Relaxed structures from a DFT study of one Sn atom on free-standing pristine monolayer 1T-HfSe2

They can include metastable forms and reference structures, such as a clean host or a free molecule. Learned potentials proposed many of the starting structures, and made any amorphous part.

A slab (Hf16Se32Sn), relaxed in r2SCAN+rVV10:
49
Lattice="15.019 0 0 -7.5095 13.0068 0 0 0 17" pbc="T T F"
Se 0.958 2.724 6.117
Se 12.17 2.728 6.142
Se 6.568 12.44 6.119
Se 8.413 2.745 6.17
Se 4.726 2.751 6.186
Se -0.949 5.933 6.196
Se 2.864 5.975 6.17
Se 6.566 5.964 6.214
Se 10.276 5.973 6.172
Se -2.829 9.212 6.178
Se 0.941 9.211 6.183
Se 4.705 9.165 6.167
Se 8.428 9.165 6.186
Se -4.729 12.485 6.198
Se -0.946 12.476 6.179
Se 2.835 12.486 6.195
Hf -0.938 1.625 7.53
Hf 2.89 1.68 7.681
Hf 10.245 1.685 7.696
Hf 1.025 4.917 7.677
Hf 12.112 4.916 7.697
Hf -0.939 8.124 7.726
Hf 4.703 11.287 7.678
Hf 8.438 11.288 7.684
Hf -2.813 11.381 7.735
Hf 0.945 11.384 7.724
Hf 6.574 1.618 7.763
Hf 4.719 4.893 7.801
Hf 8.423 4.893 7.799
Hf -4.685 8.132 7.763
Hf 2.802 8.139 7.757
Hf 6.57 8.1 7.8
Se 0.952 0.535 9.269
Se 4.674 0.549 9.299
Se 8.462 0.542 9.293
Se 12.192 0.531 9.269
Se -0.935 3.809 9.269
Se 2.795 3.783 9.311
Se 10.344 3.784 9.321
Se -2.809 7.034 9.293
Se 0.935 7.028 9.297
Se 4.68 7.053 9.336
Se -4.71 10.31 9.298
Se -0.937 10.297 9.29
Se 2.828 10.309 9.296
Se 6.569 10.321 9.312
Se 6.569 3.78 9.35
Se 8.459 7.053 9.352
Sn 14.078 1.627 10.883

A slab (Hf16Se32Sn), relaxed in r2SCAN+rVV10:
49
Lattice="15.019 0 0 -7.5095 13.0068 0 0 0 17" pbc="T T F"
Se 0.949 2.706 6.142
Se 4.732 2.735 6.136
Se 8.405 2.735 6.136
Se 12.19 2.706 6.144
Se 6.569 5.914 6.136
Se -0.94 5.958 6.147
Se -2.823 9.217 6.147
Se 0.941 9.217 6.147
Se 4.702 9.206 6.143
Se 8.436 9.206 6.144
Se -4.694 12.479 6.143
Se 2.812 12.48 6.142
Se 2.826 5.955 6.172
Se 10.311 5.955 6.172
Se -0.942 12.481 6.171
Se 6.57 12.466 6.21
Hf 2.919 1.687 7.644
Hf 10.217 1.687 7.645
Hf 6.568 8.006 7.643
Hf -6.518 11.349 7.649
Hf 4.634 11.351 7.648
Hf -0.939 1.694 7.65
Hf -2.822 4.896 7.711
Hf 0.941 4.899 7.712
Hf -4.681 8.118 7.713
Hf -0.942 8.13 7.703
Hf 2.8 8.12 7.712
Hf -2.802 11.378 7.712
Hf 0.916 11.375 7.711
Hf 6.569 1.616 7.769
Hf 4.68 4.883 7.769
Hf 8.457 4.885 7.769
Se 4.669 0.545 9.287
Se 8.468 0.545 9.285
Se 0.957 0.553 9.304
Se 12.183 0.553 9.304
Se -0.94 3.783 9.266
Se 2.805 3.775 9.286
Se 6.569 3.794 9.298
Se 10.333 3.775 9.286
Se -2.817 7.046 9.284
Se 0.937 7.046 9.284
Se 4.706 7.065 9.285
Se 8.433 7.063 9.286
Se -4.707 10.304 9.266
Se -0.94 10.298 9.283
Se 2.824 10.305 9.265
Se 6.568 10.277 9.303
Sn 6.57 12.465 10.864

A slab (Hf16Se32Sn), relaxed in r2SCAN+rVV10:
49
Lattice="15.019 0 0 -7.5095 13.0068 0 0 0 17" pbc="T T F"
Se 8.446 9.234 6.118
Se -4.663 12.529 6.144
Se 6.548 12.522 6.117
Se 0.945 2.725 6.197
Se 4.74 2.767 6.176
Se 8.449 2.756 6.218
Se 12.151 2.768 6.17
Se -0.945 6.003 6.186
Se 2.825 6.004 6.181
Se 6.588 5.957 6.19
Se 10.31 5.958 6.17
Se -2.84 9.28 6.197
Se 0.94 9.269 6.181
Se 4.726 9.278 6.198
Se -0.906 12.546 6.175
Se 2.78 12.551 6.19
Hf -6.574 11.426 7.532
Hf 2.903 1.711 7.698
Hf 13.989 1.709 7.676
Hf 0.933 4.916 7.728
Hf 6.577 8.083 7.685
Hf 10.311 8.078 7.678
Hf -0.95 8.176 7.727
Hf 2.809 8.172 7.735
Hf -2.74 11.483 7.698
Hf 4.616 11.48 7.683
Hf 6.594 1.686 7.806
Hf 10.297 1.686 7.803
Hf -2.806 4.93 7.758
Hf 4.681 4.924 7.768
Hf 8.446 4.893 7.803
Hf 0.932 11.416 7.767
Se 0.929 0.601 9.271
Se 4.671 0.575 9.323
Se 12.221 0.575 9.313
Se -0.94 3.819 9.298
Se 2.804 3.826 9.295
Se 10.336 3.846 9.338
Se -2.834 7.101 9.298
Se 0.933 7.089 9.291
Se 4.705 7.105 9.3
Se 8.446 7.114 9.314
Se -4.688 10.33 9.271
Se -0.957 10.341 9.295
Se 2.833 10.348 9.3
Se 6.551 10.333 9.271
Se 8.448 0.572 9.355
Se 6.557 3.848 9.356
Sn -6.572 11.43 10.884

A slab (Hf16Se32Sn), relaxed in r2SCAN+rVV10:
49
Lattice="15.019 0 0 -7.5095 13.0068 0 0 0 17" pbc="T T F"
Se 0.925 2.683 6.157
Se 4.726 2.727 6.165
Se 8.43 2.726 6.165
Se 12.233 2.683 6.158
Se -0.931 5.915 6.152
Se 6.578 5.947 6.182
Se 2.864 5.953 6.165
Se 10.294 5.953 6.165
Se -2.81 9.197 6.161
Se 0.949 9.197 6.161
Se 4.716 9.16 6.165
Se 8.441 9.16 6.164
Se -4.713 12.465 6.151
Se -0.931 12.451 6.161
Se 2.852 12.466 6.153
Se 6.578 12.474 6.158
Hf -0.93 1.611 7.682
Hf 6.578 1.592 7.727
Hf 2.876 1.657 7.669
Hf 10.279 1.657 7.67
Hf 1.014 4.885 7.67
Hf 12.144 4.885 7.67
Hf -4.67 8.123 7.726
Hf -0.932 8.099 7.714
Hf 2.807 8.123 7.727
Hf 4.714 11.295 7.67
Hf 8.442 11.295 7.667
Hf -2.82 11.372 7.715
Hf 0.958 11.372 7.715
Hf 4.716 4.871 7.772
Hf 8.441 4.871 7.77
Hf 6.578 8.095 7.772
Se 1.031 0.478 9.304
Se 4.697 0.529 9.269
Se 8.46 0.53 9.27
Se 12.126 0.479 9.306
Se 2.804 3.767 9.306
Se 6.579 3.764 9.306
Se 10.352 3.768 9.306
Se -0.931 3.874 9.307
Se -2.809 7.026 9.27
Se 0.946 7.025 9.27
Se 4.689 7.037 9.307
Se 8.468 7.036 9.306
Se -4.691 10.284 9.269
Se -0.931 10.282 9.267
Se 2.828 10.284 9.27
Se 6.579 10.304 9.306
Sn 14.089 1.607 10.849
